Relaxed structures: P63/mmc Ti2AlC(0001) on Pm-3m YAg(111)

3 cells of Ti2AlC(0001) on 1 of YAg(111), with [01-10] along [10-1]; the film is strained by −3.4% and −3.4% in the plane and +1.8% along its normal. The learned potential PET-MAD placed the film on the substrate, for up to three pairs of terminations. DFT then relaxed up to 6 Å on each side of the interface, with the rest of the substrate held and the rest of the film rigid, and the same atoms of each slab alone.

The interface (6 Ag, 6 Al, 6 C, 12 Ti and 6 Y atoms), relaxed in r2SCAN+rVV10:
36
Lattice="5.1053 0 0 -2.5527 4.4213 0 0 0 38.4" pbc="T T F"
Y 5.094 0.003 6.819
Ag -0.011 2.949 7.848
Y 2.546 1.473 8.803
Ag 5.099 0.002 9.79
Y 0.001 2.947 10.883
Ag 2.553 1.474 11.941
Y 0 0 12.984
Ag 0.006 2.945 13.903
Y 2.552 1.475 14.962
Y 0.003 2.946 17.087
Ag 2.554 4.418 17.589
Ag 2.554 1.474 17.863
Ti -0.836 1.461 20.073
Ti 1.698 2.953 20.078
Ti -0.863 4.402 20.073
C 0.854 1.466 21.256
C 3.402 2.936 21.255
C 0.848 4.417 21.253
Ti 2.552 1.465 22.436
Ti -0.001 2.939 22.446
Ti 2.553 4.413 22.432
Al 4.253 1.464 24.732
Al 1.7 2.938 24.732
Al -0.853 4.412 24.732
Ti 2.553 1.46 27.009
Ti 0.001 2.934 27.009
Ti 2.553 4.408 27.009
C 0.851 1.458 28.185
C 3.404 2.932 28.185
C 0.851 4.406 28.185
Ti 4.255 1.459 29.371
Ti 1.702 2.933 29.371
Ti -0.85 4.407 29.371
Al 2.559 1.458 31.635
Al 0.006 2.932 31.635
Al 2.559 4.406 31.635

The strained slab of P63/mmc Ti2AlC(0001) alone (6 Al, 6 C and 12 Ti atoms), relaxed in r2SCAN+rVV10:
24
Lattice="5.1053 0 0 -2.5527 4.4213 0 0 0 25.6" pbc="T T F"
Ti -0.848 1.472 7.016
Ti 1.704 2.946 7.016
Ti -0.849 4.419 7.016
C 0.852 1.47 8.186
C -1.7 2.944 8.186
C 0.852 4.418 8.186
Ti 2.555 1.471 9.375
Ti 0.002 2.945 9.374
Ti -2.551 4.419 9.375
Al 4.255 1.472 11.669
Al 1.702 2.946 11.669
Al -0.851 4.42 11.669
Ti 2.555 1.468 13.945
Ti 0.003 2.942 13.945
Ti 2.555 4.416 13.945
C 0.853 1.466 15.122
C 3.406 2.94 15.122
C 0.853 4.414 15.122
Ti 4.257 1.467 16.308
Ti 1.704 2.941 16.308
Ti -0.849 4.415 16.308
Al 2.561 1.466 18.571
Al 0.008 2.94 18.571
Al -2.545 4.414 18.571

The interface (6 Ag, 6 Al, 6 C, 12 Ti and 6 Y atoms), relaxed in r2SCAN+rVV10:
36
Lattice="5.1053 0 0 -2.5527 4.4213 0 0 0 38.4" pbc="T T F"
Ag 0.001 2.954 6.857
Y 2.552 1.475 7.575
Ag 5.102 0 8.617
Y -0.002 2.948 9.702
Ag 2.548 1.476 10.643
Y 0 0 11.738
Ag 0 2.948 12.78
Y 2.565 1.47 13.923
Ag -2.54 4.417 14.602
Y 0.007 2.952 15.954
Y 0.001 0.005 17.475
Ag 2.551 1.475 17.616
Ti 1.724 0.013 20.046
Ti -0.851 1.503 20.045
Ti 1.698 2.947 20.043
C 3.418 0.015 21.226
C 0.857 1.48 21.226
C -1.701 2.966 21.226
Ti 0.007 0.012 22.421
Ti 2.561 1.487 22.402
Ti 0.006 2.962 22.402
Al 1.707 0.013 24.705
Al -0.846 1.486 24.705
Al 1.707 2.96 24.705
Ti 0.007 0.009 26.981
Ti 2.56 1.483 26.981
Ti 0.007 2.956 26.981
C 3.41 0.007 28.158
C 0.858 1.481 28.158
C -1.695 2.955 28.158
Ti 1.709 0.008 29.344
Ti -0.844 1.482 29.344
Ti 1.709 2.955 29.344
Al 0.013 0.007 31.608
Al 2.565 1.481 31.608
Al 0.013 2.954 31.608

The interface (6 Ag, 6 Al, 6 C, 12 Ti and 6 Y atoms), relaxed in r2SCAN+rVV10:
36
Lattice="5.1053 0 0 -2.5527 4.4213 0 0 0 38.4" pbc="T T F"
Y 5.094 0.003 6.886
Ag -0.011 2.949 7.915
Y 2.546 1.473 8.87
Ag 5.099 0.002 9.857
Y 0.001 2.947 10.95
Ag 2.553 1.474 12.009
Y 0 0 13.051
Ag 0.007 2.946 13.973
Y 2.548 1.48 15.061
Y -0.001 2.96 17.122
Ag -0.001 0.013 17.665
Ag 2.551 1.485 17.958
Al -0.811 1.472 19.944
Al 1.695 3.003 19.942
Al -0.879 4.407 19.947
Ti 0 0.008 22.222
Ti 2.55 1.483 22.202
Ti -0.001 2.956 22.209
C 3.399 0.008 23.398
C 0.852 1.485 23.396
C -1.702 2.953 23.398
Ti 1.701 0.008 24.568
Ti -0.853 1.481 24.569
Ti 1.7 2.956 24.567
Al 0 0.011 26.872
Al 2.553 1.485 26.872
Al 0 2.958 26.872
Ti 1.702 0.01 29.15
Ti -0.851 1.484 29.15
Ti 1.702 2.958 29.15
C 3.403 0.009 30.324
C 0.85 1.483 30.324
C -1.703 2.956 30.324
Ti -0.002 0.009 31.514
Ti 2.55 1.483 31.514
Ti -0.002 2.957 31.514

The strained slab of P63/mmc Ti2AlC(0001) alone (6 Al, 6 C and 12 Ti atoms), relaxed in r2SCAN+rVV10:
24
Lattice="5.1053 0 0 -2.5527 4.4213 0 0 0 25.6" pbc="T T F"
Al 1.717 0.013 7.012
Al -0.836 1.486 7.012
Al 1.717 2.96 7.012
Ti 0.013 0.01 9.28
Ti 2.566 1.483 9.28
Ti 0.013 2.957 9.28
C 3.416 0.009 10.465
C 0.864 1.483 10.465
C -1.689 2.957 10.465
Ti 1.715 0.01 11.634
Ti -0.837 1.484 11.634
Ti 1.715 2.958 11.634
Al 0.012 0.01 13.932
Al 2.565 1.484 13.932
Al 0.012 2.958 13.932
Ti 1.714 0.01 16.209
Ti -0.839 1.484 16.209
Ti 1.714 2.958 16.209
C 3.415 0.009 17.383
C 0.862 1.482 17.383
C -1.69 2.956 17.383
Ti 0.01 0.009 18.573
Ti 2.562 1.482 18.573
Ti 0.01 2.956 18.573
